Relaxed crystal structures

BaAu4Bi12 (Im-3), relaxed in r2SCAN+rVV10:
{"group": "Im-3", "cell": {"a": 10.164}, "sites": [["Ba", "2a", 0, 0, 0], ["Au", "8c", 0.25, 0.25, 0.25], ["Bi", "24g", 0, 0.1563, 0.345]]}

CsAu4Bi12 (Im-3), relaxed in r2SCAN+rVV10:
{"group": "Im-3", "cell": {"a": 10.176}, "sites": [["Cs", "2a", 0, 0, 0], ["Au", "8c", 0.25, 0.25, 0.25], ["Bi", "24g", 0, 0.1565, 0.3477]]}

BaPt4Ge12 (Im-3), relaxed in r2SCAN+rVV10:
{"group": "Im-3", "cell": {"a": 8.685}, "sites": [["Ba", "2a", 0, 0, 0], ["Pt", "8c", 0.25, 0.25, 0.25], ["Ge", "24g", 0, 0.1516, 0.3565]]}

NdFe4P12 (Im-3), relaxed in r2SCAN+rVV10:
{"group": "Im-3", "cell": {"a": 7.771}, "sites": [["Nd", "2a", 0, 0, 0], ["Fe", "8c", 0.25, 0.25, 0.25], ["P", "24g", 0, 0.151, 0.3532]]}

BaPd4Bi12 (Im-3), relaxed in r2SCAN+rVV10:
{"group": "Im-3", "cell": {"a": 9.919}, "sites": [["Ba", "2a", 0, 0, 0], ["Pd", "8c", 0.25, 0.25, 0.25], ["Bi", "24g", 0, 0.1601, 0.3417]]}

CsPd4Bi12 (Im-3), relaxed in r2SCAN+rVV10:
{"group": "Im-3", "cell": {"a": 9.926}, "sites": [["Cs", "2a", 0, 0, 0], ["Pd", "8c", 0.25, 0.25, 0.25], ["Bi", "24g", 0, 0.1602, 0.3449]]}
